Relaxed point defects in CuAuAl2O4 (P-6m2)

Each is one defect in a periodic cell, named by the atoms that it adds and removes. Nearby atoms may have rearranged, and its site needn't be the most stable one. Unless it was free, the lattice is the bulk crystal's, which may come from another functional.

Cu in place of one O atom (Al24Au12Cu13O47, charge -1), loosely relaxed in r2SCAN:
96
Lattice="8.6252 4.9798 0 0 9.9596 0 0 0 11.7654" pbc="T T T"
Cu 8.484 6.719 0.001
Cu 1.437 8.968 0.001
Cu 3.015 11.699 -0.001
O 7.165 4.141 1.824
O 1.434 4.177 1.822
O 4.326 4.164 1.835
O 2.878 6.626 1.838
O 5.733 6.647 1.838
O 8.578 6.667 1.802
O 1.439 9.078 1.801
O 4.333 9.118 1.825
O 7.174 9.142 1.839
O 2.922 11.645 1.798
O 5.765 11.626 1.837
O 8.62 11.602 1.835
Al 1.438 2.516 2.677
Al 8.606 4.969 2.685
Al 2.896 9.948 2.682
Al 4.323 2.497 2.803
Al 2.882 4.985 2.799
Al 5.743 4.986 2.801
Al 1.436 7.458 2.804
Al 4.312 7.462 2.803
Al 7.177 7.477 2.807
Al 5.757 9.965 2.802
Al 8.618 9.965 2.802
Al 7.188 12.442 2.799
O 2.887 3.338 3.695
O 5.755 3.324 3.74
O 1.438 5.805 3.741
O 4.312 5.808 3.749
O 7.168 5.811 3.708
O 2.884 8.279 3.708
O 5.746 8.303 3.745
O 8.614 8.318 3.707
O 4.335 10.793 3.707
O 7.188 10.792 3.749
O 8.616 13.263 3.697
Cu 1.444 0.838 4.227
Au 0.024 3.295 5.864
Au 2.852 3.272 5.855
Au 1.436 5.81 5.863
Au 4.307 5.808 5.858
Au 7.228 5.801 5.864
Au 0.022 8.349 5.857
Au 2.862 8.325 5.864
Au 5.746 8.295 5.862
Au 4.273 10.792 5.862
Au 7.194 10.794 5.858
Au 5.743 13.271 5.864
Au 1.437 10.784 6.394
O 0.006 3.312 8.026
O 2.868 3.311 8.034
O 1.437 5.803 7.981
O 4.312 5.806 7.966
O 7.195 5.805 8.027
O 0.002 8.307 8.035
O 2.873 8.305 8.026
O 5.746 8.3 7.978
O 4.305 10.785 8.026
O 7.188 10.788 7.967
O 5.754 13.28 7.982
O 1.436 10.787 8.437
Al 4.325 2.497 8.933
Al 2.882 4.972 8.919
Al 5.75 4.986 8.92
Al 1.437 7.452 8.934
Al 4.304 7.463 8.917
Al 7.174 7.475 8.934
Al 5.75 9.967 8.918
Al 8.617 9.953 8.919
Al 7.195 12.444 8.92
Al 1.439 2.513 9.061
Al 2.897 9.945 9.06
Al 8.603 14.923 9.063
O 7.161 4.135 9.907
O 1.435 4.176 9.906
O 4.333 4.171 9.881
O 2.884 6.609 9.879
O 5.72 6.646 9.878
O 4.337 9.112 9.904
O 7.167 9.149 9.878
O 5.779 11.624 9.878
O 8.615 11.587 9.88
O 8.524 6.696 9.973
O 1.44 9.011 9.973
O 2.977 11.673 9.972
Cu 7.131 4.117 11.746
Cu 1.437 4.213 11.745
Cu 4.334 4.177 11.74
Cu 2.885 6.609 11.741
Cu 5.719 6.645 11.74
Cu 4.366 9.098 11.745
Cu 7.166 9.152 11.741
Cu 5.782 11.625 11.74
Cu 8.612 11.587 11.74

Cu in place of one Al atom (Al23Au12Cu13O48, charge -2), loosely relaxed in r2SCAN:
96
Lattice="8.6252 4.9798 0 0 9.9596 0 0 0 11.7654" pbc="T T T"
Cu 2.879 1.664 0.004
Cu 1.44 4.16 0.019
Cu 4.313 4.151 0.019
Cu 2.883 6.637 0.019
Cu 5.746 6.642 0.004
Cu 4.32 9.125 0.019
Cu 7.188 9.133 0.019
Cu 5.746 11.617 0.019
Cu 8.624 11.615 0.004
O 0.002 1.92 1.789
O 6.965 4.022 1.789
O 1.668 8.999 1.791
O 2.883 1.666 1.852
O 4.283 4.146 1.874
O 1.448 4.185 1.873
O 0.001 6.633 1.853
O 2.901 6.616 1.875
O 5.745 6.645 1.855
O 4.349 9.121 1.874
O 7.179 9.16 1.874
O 5.727 11.596 1.873
Cu 0.003 9.959 2.468
Al 1.431 2.484 2.832
Al 4.308 2.488 2.82
Al 0.001 4.988 2.822
Al 2.877 4.98 2.824
Al 5.763 4.976 2.833
Al 1.438 7.481 2.831
Al 4.32 7.467 2.824
Al 7.199 7.463 2.832
Al 2.867 9.957 2.832
Al 5.752 9.961 2.823
Al 7.191 12.461 2.831
O 1.559 0.9 3.796
O 0.003 3.345 3.792
O 2.884 3.336 3.762
O 1.449 5.8 3.765
O 4.301 5.808 3.77
O 7.072 5.878 3.797
O 0.001 8.164 3.795
O 2.899 8.288 3.794
O 5.748 8.313 3.771
O 4.33 10.788 3.763
O 7.18 10.777 3.763
O 5.732 13.267 3.791
Au 1.438 0.841 5.852
Au 0.011 3.324 5.887
Au 2.872 3.318 5.881
Au 1.435 5.81 5.88
Au 4.313 5.818 5.881
Au 7.185 5.812 5.853
Au 2.88 8.297 5.888
Au 5.746 8.294 5.881
Au 4.314 10.793 5.88
Au 7.192 10.79 5.881
Au 5.752 13.274 5.887
Au 8.62 13.273 5.852
O 1.438 0.83 7.997
O 0.001 3.325 8.01
O 2.877 3.324 8.023
O 5.746 3.317 8.01
O 1.439 5.809 8.019
O 4.311 5.81 8.015
O 7.188 5.81 7.996
O 0.001 8.3 7.997
O 2.879 8.298 8.008
O 5.75 8.302 8.016
O 4.315 10.79 8.022
O 7.186 10.787 8.022
Al 0.001 0 8.931
Al 1.438 2.488 8.944
Al 5.753 4.981 8.943
Al 1.436 7.471 8.944
Al 7.189 7.467 8.943
Al 2.874 9.961 8.944
Al 7.19 12.451 8.944
Al 4.312 2.491 8.958
Al 0 4.981 8.957
Al 2.875 4.98 8.96
Al 4.313 7.47 8.955
Al 5.75 9.961 8.96
O 0.001 1.656 9.89
O 2.872 1.658 9.906
O 1.436 4.149 9.914
O 4.317 4.152 9.913
O 7.192 4.153 9.889
O 0 6.644 9.905
O 2.876 6.642 9.912
O 5.753 6.638 9.903
O 1.435 9.131 9.89
O 4.312 9.128 9.912
O 7.189 9.126 9.912
O 5.751 11.623 9.914
Cu 0.003 1.759 11.745
Cu 7.102 4.101 11.745
Cu 1.524 9.083 11.746

Cu in place of one Al atom (Al23Au12Cu13O48, charge -1, atomic moments summing to 1 μB), loosely relaxed in r2SCAN:
96
Lattice="8.6252 4.9798 0 0 9.9596 0 0 0 11.7654" pbc="T T T"
Cu 7.171 4.144 0.012
Cu 1.44 4.153 0.006
Cu 4.315 4.151 0.017
Cu 2.892 6.626 0.002
Cu 5.746 6.646 0.008
Cu 8.623 6.67 0
Cu 4.335 9.126 0
Cu 7.192 9.132 0.015
Cu 5.753 11.621 0.009
O 2.883 1.669 1.842
O 8.602 6.76 1.838
O 1.653 9.001 1.766
O 8.623 11.61 1.845
O 4.307 4.148 1.876
O 7.102 4.123 1.858
O 1.439 4.16 1.864
O 2.901 6.605 1.861
O 5.74 6.646 1.863
O 4.357 9.127 1.859
O 7.184 9.145 1.874
O 5.748 11.621 1.867
Cu 0.001 0.001 2.789
Al 1.427 2.484 2.809
Al 4.31 2.49 2.818
Al 0 4.985 2.82
Al 2.872 4.973 2.821
Al 1.455 7.47 2.791
Al 4.317 7.469 2.822
Al 7.176 7.474 2.849
Al 2.881 9.943 2.783
Al 5.753 9.969 2.821
Al 7.195 12.46 2.824
Al 5.745 4.993 2.855
O 0.005 3.335 3.781
O 2.871 3.318 3.76
O 1.441 5.804 3.757
O 4.277 5.81 3.775
O 0.019 8.201 3.777
O 2.892 8.292 3.773
O 5.733 8.333 3.773
O 1.506 10.812 3.753
O 4.313 10.791 3.754
O 7.186 10.79 3.764
O 5.74 13.271 3.782
O 6.99 5.93 3.866
Au 0.001 3.323 5.886
Au 2.868 3.319 5.878
Au 1.441 5.815 5.871
Au 4.293 5.801 5.885
Au 7.145 5.834 5.906
Au 2.873 8.305 5.873
Au 5.746 8.321 5.883
Au 1.454 10.797 5.852
Au 4.304 10.787 5.87
Au 7.179 10.795 5.881
Au 5.748 13.276 5.889
Au 8.623 13.253 5.863
O 1.434 0.833 7.987
O 2.878 3.323 8.006
O 5.75 3.322 8.012
O 1.439 5.808 8.001
O 4.316 5.807 8.01
O 7.192 5.808 8.011
O 2.882 8.296 7.992
O 5.754 8.3 8.008
O 8.624 8.302 8.009
O 4.317 10.792 7.999
O 7.188 10.79 8.008
O 8.621 13.282 7.992
Al 1.438 2.49 8.94
Al 4.313 2.49 8.949
Al 0.001 4.981 8.949
Al 2.876 4.98 8.949
Al 1.439 7.47 8.932
Al 4.316 7.469 8.947
Al 0.003 9.959 8.941
Al 2.877 9.96 8.929
Al 5.752 9.96 8.949
Al 7.189 12.451 8.946
Al 5.752 4.98 8.955
Al 7.189 7.47 8.953
O 0.005 1.657 9.9
O 4.313 4.148 9.912
O 1.439 4.15 9.904
O 0.004 6.644 9.894
O 2.875 6.641 9.899
O 5.753 6.64 9.908
O 1.442 9.13 9.875
O 4.312 9.131 9.898
O 7.19 9.131 9.911
O 2.874 11.616 9.891
O 5.751 11.62 9.907
O 7.194 14.109 9.907
Cu 1.518 9.084 11.726
Cu 2.878 1.661 11.753
Cu 0.005 6.638 11.757

Al in place of one O atom (Al25Au12Cu12O47, charge +1), loosely relaxed in r2SCAN:
96
Lattice="8.6252 4.9798 0 0 9.9596 0 0 0 11.7654" pbc="T T T"
Cu 0.002 1.712 0.026
Cu 2.878 1.707 0.025
Cu 7.09 4.178 0.008
Cu 5.782 6.646 0.002
Cu 4.411 9.167 0.002
Cu 1.432 9.317 0.017
Cu 5.715 11.619 0.003
O 1.441 4.169 1.829
O 2.942 6.606 1.768
O 4.376 9.139 1.849
O 1.434 9.281 1.818
O 8.559 11.588 1.77
O 0.036 1.681 1.924
O 2.842 1.679 1.924
O 4.306 4.142 1.869
O 7.131 4.155 1.857
O 5.774 6.649 1.868
O 7.199 9.132 1.867
O 5.73 11.625 1.875
Al 1.439 7.424 2.427
Al 8.542 4.989 2.72
Al 2.961 9.966 2.704
Al 4.318 2.508 2.846
Al 1.438 2.595 2.788
Al 0.003 5.005 2.802
Al 2.88 5.003 2.803
Al 5.723 4.991 2.825
Al 4.336 7.468 2.789
Al 7.185 7.49 2.842
Al 5.781 9.969 2.825
Al 7.171 12.449 2.794
O 0.107 8.279 3.536
O 2.78 8.281 3.517
O 1.442 5.873 3.633
O 5.755 3.325 3.784
O 0.002 3.379 3.774
O 2.877 3.371 3.783
O 4.303 5.834 3.757
O 7.172 5.806 3.767
O 5.751 8.313 3.777
O 4.324 10.78 3.772
O 7.205 10.819 3.772
Al 1.462 8.5 4.712
Au 1.42 0.957 4.893
Au 2.82 3.327 5.892
Au 5.68 3.299 5.893
Au 0.053 3.36 5.881
Au 4.328 5.787 5.882
Au 7.24 5.824 5.899
Au 1.44 6.018 5.854
Au 5.847 8.309 5.89
Au 4.248 10.78 5.892
Au 7.193 10.805 5.883
Au 3.192 8.251 6.218
Au 8.34 13.302 6.209
O 2.873 3.3 7.963
O 1.436 5.814 8.034
O 4.31 5.808 7.994
O 7.189 5.805 8.001
O 5.745 8.295 7.993
O 8.623 8.286 7.961
O 4.3 10.779 7.989
O 7.186 10.797 7.979
O 5.748 13.27 7.992
O 1.432 10.774 8.07
O 0.009 8.298 8.284
O 2.852 8.299 8.295
Al 1.433 2.44 8.917
Al 0.011 4.956 8.923
Al 2.861 4.955 8.926
Al 5.738 4.982 8.946
Al 7.184 7.467 8.943
Al 5.754 9.959 8.94
Al 4.309 12.442 8.944
Al 0.027 0.03 9.004
Al 4.31 7.472 9.038
Al 2.835 9.986 9.003
Al 7.181 12.453 9.033
Al 1.433 7.45 9.087
O 2.906 1.688 9.931
O 1.435 4.099 9.872
O 4.3 4.133 9.883
O 7.114 4.182 9.947
O 2.889 6.551 9.937
O 5.747 6.642 9.907
O 8.588 6.673 9.933
O 7.196 9.122 9.878
O 4.379 9.165 9.945
O 8.601 11.534 9.933
O 5.746 11.615 9.902
O 1.427 9.159 10.02
Cu 1.437 4.117 11.727
Cu 2.976 6.516 11.728
Cu 7.195 9.106 11.749
Cu 8.514 11.501 11.728
Cu 4.301 4.119 11.752

Al in place of one O atom (Al25Au12Cu12O47, charge +3), loosely relaxed in r2SCAN:
96
Lattice="8.6252 4.9798 0 0 9.9596 0 0 0 11.7654" pbc="T T T"
Cu 2.84 1.704 0.032
Cu 4.3 4.152 0.025
Cu -0.001 6.611 0.02
Cu 2.881 6.653 0.019
Cu 5.718 6.699 0.014
Cu 4.307 9.143 0.017
Cu 7.149 9.152 0.005
Cu 5.715 11.552 0.03
Cu 6.986 13.717 0.062
Cu 0.247 2.465 0.833
O 1.398 9.08 1.849
O 2.862 1.663 1.898
O 1.399 4.074 1.85
O 4.296 4.126 1.883
O 2.851 6.602 1.874
O 5.703 6.637 1.87
O 4.279 9.111 1.871
O 7.147 9.101 1.873
O 5.725 11.584 1.888
O 8.601 11.566 1.877
O 7.161 14.028 1.889
Al 5.732 4.955 2.821
Al 1.419 7.405 2.837
Al 4.261 7.456 2.847
Al 2.848 9.932 2.809
Al 8.594 9.927 2.836
Al 2.893 4.973 2.86
Al 7.048 7.502 2.898
Al 5.695 9.948 2.86
Al 4.324 12.431 2.858
Al 7.159 12.379 2.874
Al 8.605 14.766 2.875
Al 1.551 2.507 3.002
O 7.247 5.817 3.632
O 1.346 0.815 3.671
O 8.605 8.198 3.691
O 2.915 3.337 3.831
O 1.423 5.74 3.769
O 4.319 5.801 3.786
O 2.826 8.282 3.77
O 5.681 8.3 3.804
O 7.163 10.729 3.794
O 4.265 10.773 3.794
O 8.612 13.188 3.799
O 5.749 13.264 3.799
Au 1.44 0.836 5.84
Au 7.203 5.818 5.82
Au 0.006 3.315 5.879
Au 2.907 3.328 5.947
Au 5.766 3.332 5.933
Au 1.44 5.798 5.9
Au 4.328 5.829 5.905
Au 0.001 8.29 5.901
Au 2.873 8.307 5.897
Au 5.726 8.305 5.916
Au 4.306 10.807 5.917
Au 7.193 10.782 5.91
O 1.502 0.881 7.971
O 0.037 3.349 8.016
O 2.921 3.361 8.035
O 7.198 5.834 7.971
O 1.462 5.85 8.017
O 4.337 5.856 8.022
O 0.007 8.322 8.015
O 2.888 8.344 8.019
O 5.764 8.336 8.014
O 4.353 10.839 8.035
O 7.214 10.814 8.021
O 5.818 3.372 8.074
Al 0.064 0.04 8.747
Al 1.481 2.533 8.947
Al 5.761 5.038 8.944
Al 7.206 7.523 8.893
Al 7.223 12.45 8.949
Al 4.349 2.533 8.986
Al 0.03 5.01 8.955
Al 2.905 5.026 8.955
Al 1.468 7.501 8.962
Al 4.325 7.518 8.954
Al 2.915 10.007 8.957
Al 5.778 9.993 8.964
O 0.005 1.646 9.854
O 2.886 1.699 9.935
O 1.47 4.192 9.911
O 4.351 4.198 9.94
O 0.021 6.686 9.929
O 2.901 6.685 9.932
O 5.803 6.682 9.925
O 1.439 9.191 9.902
O 4.336 9.165 9.929
O 7.217 9.152 9.918
O 5.791 11.661 9.948
O 7.275 4.332 10.02
Al 8.088 5.741 11.273
Cu 1.566 4.294 11.749
Cu 1.446 9.109 11.755

Al in place of one O atom (Al25Au12Cu12O47, charge -1), loosely relaxed in r2SCAN:
96
Lattice="8.6252 4.9798 0 0 9.9596 0 0 0 11.7654" pbc="T T T"
Cu 2.869 1.671 0.003
Cu 2.939 6.72 0.007
Cu 5.749 6.656 0.012
Cu 1.406 9.091 0.001
Cu 8.622 11.511 0.026
Cu 5.688 11.749 0.004
Cu 7.213 14.074 0.004
Cu 0.019 1.279 0.296
Al 8.557 8.5 0.684
O 1.476 4.166 1.808
O 5.681 6.641 1.842
O 1.48 8.98 1.845
O 7.15 9.143 1.809
O 2.93 11.62 1.84
O 7.142 13.955 1.839
O 4.335 4.134 1.859
O 0 6.56 1.901
O 2.882 6.603 1.877
O 4.279 9.118 1.854
O 5.736 11.59 1.873
Al 0.001 9.85 2.677
Al 1.536 2.458 2.82
Al 5.773 4.944 2.788
Al 2.919 4.968 2.844
Al 1.44 7.41 2.845
Al 7.076 7.438 2.839
Al 4.284 7.455 2.83
Al 2.849 9.924 2.794
Al 5.701 9.95 2.839
Al 4.334 12.434 2.832
Al 7.183 12.39 2.843
Al 0.001 4.981 2.951
O 8.624 8.169 3.39
O 1.369 0.805 3.54
O 7.262 5.784 3.503
O 2.898 3.311 3.739
O 5.714 8.298 3.724
O 8.624 13.225 3.75
O 1.464 5.756 3.782
O 4.344 5.789 3.771
O 2.865 8.274 3.779
O 7.157 10.737 3.773
O 4.278 10.771 3.765
O 5.756 13.256 3.782
Au 1.389 0.872 5.865
Au 2.837 3.301 5.907
Au 5.772 3.354 5.897
Au 1.42 5.767 5.929
Au 4.354 5.8 5.892
Au 7.234 5.872 5.87
Au 0.002 8.336 5.893
Au 2.865 8.316 5.898
Au 5.791 8.288 5.915
Au 8.617 8.294 5.892
Au 4.286 10.779 5.891
Au 7.198 10.767 5.924
O 2.898 3.328 8.026
O 5.767 3.337 7.999
O 1.446 5.836 8.035
O 4.331 5.83 8.005
O 0.007 8.317 8.022
O 2.877 8.314 8.004
O 4.31 10.809 8.005
O 7.195 10.818 8.034
O 1.449 0.846 8.103
O 7.193 5.826 8.141
O 5.739 8.305 8.05
O 0.011 3.329 8.261
Al 4.319 2.513 8.942
Al 2.904 4.999 8.92
Al 5.74 9.976 8.919
Al 0.007 0.035 9.003
Al 1.421 2.49 9.047
Al 0.006 4.976 9.01
Al 5.782 5.003 8.963
Al 1.44 7.482 8.956
Al 4.322 7.494 8.952
Al 2.859 9.981 8.955
Al 7.201 12.462 8.955
Al 7.22 7.47 9.053
O 2.909 1.685 9.937
O 1.553 4.215 9.916
O 4.355 4.175 9.903
O 0.008 6.642 9.931
O 2.901 6.672 9.912
O 1.45 9.102 9.924
O 4.278 9.161 9.912
O 7.1 9.193 9.912
O 5.735 11.654 9.908
O 7.188 14.075 9.934
O 0.021 1.597 10.044
O 5.723 6.665 9.951
Cu 1.914 4.462 11.706
Cu 6.615 9.505 11.681
Cu 4.416 4.174 11.757
Cu 4.171 9.144 11.76

Al in place of one O atom (Al25Au12Cu12O47, charge -3), relaxed in r2SCAN:
96
Lattice="8.6252 4.9798 0 0 9.9596 0 0 0 11.7654" pbc="T T T"
Cu 2.946 1.707 0.008
Cu 4.398 4.163 0.015
Cu 0.007 6.597 0.031
Cu 5.697 6.644 0.014
Cu 2.887 6.681 0.028
Cu 1.384 9.011 0.007
Cu 4.22 9.124 0.015
Cu 5.754 11.692 0.027
Cu 7.217 14.013 0.007
Cu 8.588 8.106 0.84
O 2.991 1.754 1.808
O 1.552 4.306 1.835
O 5.625 6.715 1.822
O 1.462 8.948 1.847
O 4.239 9.171 1.849
O 7.066 9.28 1.832
O 4.375 4.198 1.863
O 0 6.601 1.895
O 2.877 6.644 1.896
O 5.749 11.639 1.888
O 7.146 13.929 1.854
Al 8.618 14.773 2.706
Al 4.347 2.533 2.834
Al 1.56 2.587 2.754
Al 5.79 5.008 2.767
Al 4.267 7.517 2.83
Al 7.052 7.559 2.786
Al 2.828 9.992 2.764
Al 5.671 10.008 2.84
Al 2.945 5.025 2.855
Al 1.447 7.425 2.869
Al 8.621 9.995 2.85
Al 7.173 12.403 2.869
O 1.298 0.908 3.253
O 7.309 5.877 3.289
O 8.621 8.252 3.394
O 2.921 3.375 3.699
O 5.685 8.358 3.693
O 4.266 10.826 3.718
O 5.768 3.348 3.786
O 1.447 5.789 3.807
O 4.357 5.846 3.763
O 2.852 8.321 3.767
O 7.168 10.772 3.796
O 8.621 13.232 3.757
Au 7.234 5.815 5.802
Au 1.441 10.763 5.787
Au 0.001 3.184 5.854
Au 2.805 3.217 5.923
Au 5.752 3.337 5.909
Au 1.427 5.739 5.93
Au 4.36 5.797 5.909
Au 5.833 8.225 5.924
Au 0.01 8.343 5.91
Au 2.875 8.308 5.914
Au 7.184 10.73 5.93
Au 4.26 10.764 5.915
O 1.439 5.765 8.041
O 4.315 5.778 8.049
O 0.001 8.236 8.045
O 5.752 13.234 8.03
O 2.892 3.294 8.115
O 2.88 8.249 8.051
O 5.732 8.271 8.123
O 7.187 10.747 8.052
O 4.318 10.756 8.094
O 0.004 3.283 8.225
O 7.191 5.777 8.212
O 1.434 10.761 8.227
Al 1.442 2.453 9.016
Al 0.001 4.924 9.01
Al 2.897 4.942 8.969
Al 5.776 4.948 8.979
Al 1.441 7.416 8.964
Al 4.31 7.439 8.983
Al 7.184 7.432 9.012
Al 0.001 9.913 8.955
Al 2.854 9.93 8.987
Al 5.731 9.925 8.979
Al 4.318 12.418 8.979
Al 7.191 12.396 8.964
O 4.358 4.129 9.937
O 0.006 6.581 9.938
O 2.881 6.599 9.934
O 1.438 9.015 9.934
O 5.758 11.597 9.94
O 7.182 13.996 9.929
O 1.494 4.164 9.961
O 5.712 6.613 9.97
O 8.62 6.568 10.042
O 4.27 9.101 9.952
O 7.138 9.141 9.96
O 2.912 11.61 9.973
Al 8.617 6.111 11.74
Cu 6.847 9.378 11.747
Cu 1.745 4.366 11.754

Al in place of one O atom (Al25Au12Cu12O47, charge +2, atomic moments summing to 0.6 μB), loosely relaxed in r2SCAN:
96
Lattice="8.6252 4.9798 0 0 9.9596 0 0 0 11.7654" pbc="T T T"
Cu 2.831 1.697 0.033
Cu 1.488 4.2 0.021
Cu 4.302 4.157 0.028
Cu 0.004 6.622 0.025
Cu 2.889 6.66 0.024
Cu 5.736 6.687 0.018
Cu 4.312 9.135 0.021
Cu 7.189 9.114 0.019
Cu 5.711 11.543 0.034
Cu 6.97 13.684 0.063
Cu 0.164 2.263 0.929
O 1.433 9.118 1.846
O 2.893 1.687 1.894
O 1.447 4.158 1.885
O 4.313 4.156 1.885
O 2.873 6.643 1.878
O 5.719 6.661 1.879
O 4.307 9.141 1.875
O 7.178 9.147 1.883
O 5.746 11.615 1.89
O 8.622 11.609 1.881
O 7.168 14.062 1.892
Al 5.749 4.984 2.823
Al 1.44 7.457 2.835
Al 4.292 7.484 2.845
Al 0.001 9.886 2.822
Al 2.873 9.966 2.812
Al 8.624 9.969 2.847
Al 2.898 5.004 2.856
Al 7.115 7.515 2.888
Al 5.729 9.975 2.858
Al 7.184 12.427 2.872
Al 4.335 12.461 2.857
Al 1.528 2.532 2.969
O 1.39 0.842 3.702
O 0 3.287 3.747
O 7.243 5.837 3.672
O 5.759 3.329 3.801
O 2.917 3.354 3.824
O 1.443 5.802 3.787
O 4.33 5.826 3.788
O 0.009 8.278 3.778
O 2.858 8.316 3.772
O 5.721 8.323 3.798
O 4.296 10.798 3.794
O 7.186 10.776 3.798
Au 1.449 0.84 5.836
Au 7.195 5.82 5.815
Au 0.008 3.333 5.892
Au 2.9 3.337 5.942
Au 5.762 3.331 5.924
Au 1.439 5.808 5.912
Au 4.322 5.827 5.904
Au 0.006 8.292 5.876
Au 2.881 8.311 5.896
Au 5.74 8.313 5.907
Au 4.319 10.803 5.916
Au 7.198 10.785 5.916
O 7.175 5.808 7.946
O 0.021 3.337 8.018
O 2.899 3.339 8.041
O 1.448 5.82 8.033
O 4.315 5.83 8.023
O 0 8.286 7.992
O 2.88 8.315 8.019
O 5.748 8.318 8.013
O 1.496 10.815 7.958
O 4.335 10.814 8.038
O 7.198 10.795 8.032
O 5.784 13.297 8.056
Al 0.05 9.966 8.715
Al 1.46 2.507 8.946
Al 5.743 5.005 8.93
Al 7.189 7.498 8.88
Al 4.326 2.506 8.986
Al 0.012 4.989 8.97
Al 2.885 4.998 8.974
Al 1.454 7.475 8.964
Al 4.313 7.49 8.957
Al 2.899 9.978 8.956
Al 5.763 9.971 8.971
Al 7.205 12.443 8.955
O 8.609 6.586 9.805
O 2.864 1.671 9.934
O 1.445 4.155 9.935
O 4.334 4.172 9.939
O 0.007 6.666 9.932
O 2.89 6.66 9.937
O 5.79 6.65 9.911
O 4.323 9.139 9.931
O 7.201 9.122 9.923
O 1.422 9.164 9.882
O 5.769 11.637 9.948
O 7.242 4.262 9.959
Al 8.026 5.702 11.207
Cu 1.429 9.135 11.746

Al in place of one O atom (Al25Au12Cu12O47, charge -2, atomic moments summing to 0.6 μB), loosely relaxed in r2SCAN:
96
Lattice="8.6252 4.9798 0 0 9.9596 0 0 0 11.7654" pbc="T T T"
Cu 2.422 1.7 0.018
Cu 4.336 4.137 0.03
Cu 7.251 4.198 0.037
Cu 1.699 4.322 0.036
Cu 2.857 6.657 0.038
Cu 6.266 6.72 0.017
Cu 4.285 9.12 0.032
Cu 1.353 9.188 0.039
Cu 6.894 9.359 0.037
Cu 8.619 11.621 0.03
Cu 5.761 11.656 0.038
Al 0.011 1.239 0.712
O 4.319 4.095 1.892
O 1.5 4.158 1.902
O -0.001 6.587 1.893
O 2.883 6.584 1.895
O 5.7 6.576 1.894
O 1.489 8.983 1.945
O 4.299 9.078 1.887
O 7.122 9.155 1.905
O 2.916 11.561 1.901
O 5.735 11.579 1.898
O 7.141 13.971 1.938
Al 1.48 2.442 2.803
Al 5.749 4.923 2.83
Al 4.307 7.415 2.84
Al 7.135 7.431 2.784
Al 2.876 9.896 2.833
Al 8.622 9.898 2.795
Al 4.314 12.397 2.846
Al 2.891 4.934 2.864
Al 1.45 7.386 2.869
Al 0.005 9.838 2.894
Al 5.729 9.918 2.865
Al 7.174 12.37 2.868
O 8.62 8.178 3.629
O 7.218 5.772 3.731
O 1.414 10.746 3.743
O 2.886 3.27 3.787
O 1.432 5.747 3.788
O 4.319 5.753 3.793
O 2.888 8.237 3.809
O 5.736 8.249 3.769
O 4.304 10.735 3.789
O 7.189 10.732 3.789
O 5.735 13.224 3.816
O 8.623 13.191 3.819
Au 8.623 8.304 5.816
Au 2.869 3.302 5.897
Au 1.427 5.788 5.915
Au 4.308 5.795 5.919
Au 7.177 5.79 5.851
Au 0 8.275 5.926
Au 2.898 8.274 5.932
Au 5.756 8.288 5.896
Au 1.452 10.765 5.857
Au 4.319 10.768 5.922
Au 7.189 10.768 5.913
Au 5.731 13.253 5.928
O 5.73 3.33 8.041
O 0 3.41 7.985
O 2.884 3.354 8.01
O 4.303 5.827 8.046
O 7.146 5.787 7.956
O 1.449 5.861 8.046
O 0 8.31 8.025
O 5.739 8.336 8.028
O 1.479 10.769 7.955
O 7.177 10.843 8.043
O 2.895 8.309 8.054
O 4.32 10.81 8.052
Al 0 0.02 8.928
Al 1.439 2.495 8.861
Al 7.181 7.474 8.859
Al 8.624 10.011 8.939
Al 4.297 2.508 8.99
Al 2.878 5.01 8.969
Al 5.749 5.003 8.975
Al 1.446 7.502 8.984
Al 4.33 7.487 8.998
Al 2.874 9.981 8.976
Al 5.747 9.99 8.971
Al 7.178 12.482 8.98
O 0.002 1.68 9.68
O 2.845 1.689 9.889
O 1.442 4.193 9.897
O 4.306 4.17 9.935
O 7.183 4.165 9.899
O 0 6.672 9.933
O 2.885 6.666 9.948
O 5.774 6.662 9.89
O 1.439 9.146 9.899
O 4.314 9.153 9.943
O 7.188 9.182 9.892
O 5.738 11.651 9.944
Cu 8.577 7.938 11.216
